Relaxed crystal structures

Rb2SiO3 (Cmcm), relaxed in r2SCAN+rVV10:
{"group": "Cmcm", "cell": {"a": 12.096, "b": 6.529, "c": 5.47}, "sites": [["Rb", "8g", 0.1563, 0.3038, 0.25], ["Si", "4c", 0, 0.849, 0.25], ["O", "4a", 0, 0, 0], ["O", "8g", 0.1138, 0.7242, 0.25]]}

RbOCN (Ima2), relaxed in r2SCAN+rVV10:
{"group": "Ima2", "cell": {"a": 7.266, "b": 6.187, "c": 6.243}, "sites": [["Rb", "4a", 0, 0, 0], ["C", "4b", 0.25, 0.4996, -0.0012], ["O", "4b", 0.25, 0.6379, 0.138], ["N", "4b", 0.25, 0.3659, 0.8624]]}

RbSCN (Ima2), relaxed in r2SCAN+rVV10:
{"group": "Ima2", "cell": {"a": 8.004, "b": 6.934, "c": 6.72}, "sites": [["Rb", "4a", 0, 0, 0], ["C", "4b", 0.25, 0.4692, 0.9463], ["S", "4b", 0.25, 0.6331, 0.1216], ["N", "4b", 0.25, 0.3523, 0.819]]}

RbSCN (R3m), relaxed in r2SCAN+rVV10:
{"group": "R3m", "cell": {"a": 5.994, "c": 9.079}, "sites": [["Rb", "3a", 0, 0, 0], ["N", "3a", 0, 0, 0.3155], ["C", "3a", 0, 0, 0.4451], ["S", "3a", 0, 0, 0.6249]]}

RbSCN (Cm), relaxed in r2SCAN+rVV10:
{"group": "Cm", "cell": {"a": 5.786, "b": 5.659, "c": 5.822, "beta": 104.91}, "sites": [["Rb", "2a", 0, 0, 0], ["C", "2a", 0.4846, 0, 0.6152], ["N", "2a", 0.4309, 0, 0.7977], ["S", "2a", 0.5643, 0, 0.3672]]}

Rb2LiVO4 (Cmc21), relaxed in r2SCAN+rVV10:
{"group": "Cmc2_1", "cell": {"a": 5.82, "b": 11.554, "c": 7.831}, "sites": [["Rb", "4a", 0, 0.1051, 0.57], ["Rb", "4a", 0, 0.4389, 0.7112], ["Li", "4a", 0, 0.299, 0.2914], ["V", "4a", 0, 0.1897, 0.0094], ["O", "4a", 0, 0.3366, 0.0422], ["O", "4a", 0, 0.1334, 0.2116], ["O", "8b", 0.2398, 0.1442, 0.9026]]}

Rb2LiVO4 (Pc), relaxed in r2SCAN+rVV10:
{"group": "Pn", "cell": {"a": 5.517, "b": 5.687, "c": 8.17, "beta": 89.33}, "sites": [["V", "2a", 0, 0.764, 0.125], ["Li", "2a", 0.4999, 0.7424, 0.879], ["Rb", "2a", 0.5004, 0.2786, 0.1256], ["Rb", "2a", 0.0057, 0.2362, 0.8852], ["O", "2a", 0.3035, 0.7698, 0.0769], ["O", "2a", 0.8372, 0.7267, 0.9493], ["O", "2a", 0.9206, 0.0242, 0.2158], ["O", "2a", 0.937, 0.5434, 0.2612]]}

Rb2LiVO4 (Cc), relaxed in r2SCAN+rVV10:
{"group": "Cc", "cell": {"a": 9.685, "b": 5.708, "c": 9.843, "beta": 109.63}, "sites": [["Rb", "4a", 0, 0.2141, 0], ["Rb", "4a", 0.1258, 0.2844, 0.3768], ["Li", "4a", 0.2507, 0.256, 0.7532], ["V", "4a", 0.3779, 0.2502, 0.1313], ["O", "4a", 0.0495, 0.3431, 0.6411], ["O", "4a", 0.27, 0.2751, 0.9544], ["O", "4a", 0.3002, 0.057, 0.2171], ["O", "4a", 0.3881, 0.4812, 0.7126]]}

Rb2BeTiO4 (Cc), relaxed in r2SCAN+rVV10:
{"group": "Cc", "cell": {"a": 9.515, "b": 5.529, "c": 9.601, "beta": 109.57}, "sites": [["Rb", "4a", 0, 0.2321, 0], ["Rb", "4a", 0.1281, 0.2631, 0.3769], ["Be", "4a", 0.2504, 0.2568, 0.7509], ["Ti", "4a", 0.3763, 0.2473, 0.1266], ["O", "4a", 0.0724, 0.3113, 0.661], ["O", "4a", 0.2793, 0.2618, 0.9296], ["O", "4a", 0.2965, 0.0091, 0.2048], ["O", "4a", 0.3533, 0.4676, 0.7095]]}

Rb2MgTiO4 (Cc), relaxed in r2SCAN:
{"group": "Cc", "cell": {"a": 9.975, "b": 5.844, "c": 10.111, "beta": 109.64}, "sites": [["Rb", "4a", 0, 0.2274, 0], ["Rb", "4a", 0.1269, 0.2762, 0.3763], ["Mg", "4a", 0.2496, 0.2489, 0.7526], ["Ti", "4a", 0.3766, 0.2614, 0.1299], ["O", "4a", 0.0544, 0.3276, 0.6369], ["O", "4a", 0.2618, 0.2814, 0.948], ["O", "4a", 0.3, 0.0634, 0.2232], ["O", "4a", 0.3843, 0.4583, 0.7109]]}

Rb2ZnTiO4 (Cc), relaxed in r2SCAN:
{"group": "Cc", "cell": {"a": 9.955, "b": 5.823, "c": 10.089, "beta": 109.89}, "sites": [["Rb", "4a", 0, 0.2226, 0], ["Rb", "4a", 0.1273, 0.2782, 0.377], ["Zn", "4a", 0.2498, 0.2511, 0.7521], ["Ti", "4a", 0.3769, 0.2588, 0.1303], ["O", "4a", 0.0543, 0.3323, 0.6361], ["O", "4a", 0.2605, 0.2793, 0.9481], ["O", "4a", 0.3002, 0.0623, 0.2246], ["O", "4a", 0.3862, 0.4598, 0.7121]]}

Rb2BeTiO4 (Cm), relaxed in r2SCAN+rVV10:
{"group": "Cm", "cell": {"a": 9.538, "b": 5.567, "c": 5.476, "beta": 124.97}, "sites": [["Rb", "2a", 0, 0, 0], ["Rb", "2a", 0.2408, 0, 0.7404], ["Be", "2a", 0.4961, 0, 0.4991], ["Ti", "2a", 0.7441, 0, 0.2469], ["O", "2a", 0.5702, 0, 0.2915], ["O", "2a", 0.6582, 0, 0.8539], ["O", "4b", 0.3768, 0.2382, 0.4254]]}

Rb2MgTiO4 (Cc), relaxed in r2SCAN+rVV10:
{"group": "Cc", "cell": {"a": 9.927, "b": 5.811, "c": 10.068, "beta": 109.88}, "sites": [["Rb", "4a", 0, 0.2252, 0], ["Rb", "4a", 0.1282, 0.2756, 0.3775], ["Mg", "4a", 0.2496, 0.2504, 0.7524], ["Ti", "4a", 0.3766, 0.2603, 0.1298], ["O", "4a", 0.0543, 0.3315, 0.6352], ["O", "4a", 0.2598, 0.2818, 0.9475], ["O", "4a", 0.2993, 0.0631, 0.2235], ["O", "4a", 0.3863, 0.4583, 0.712]]}
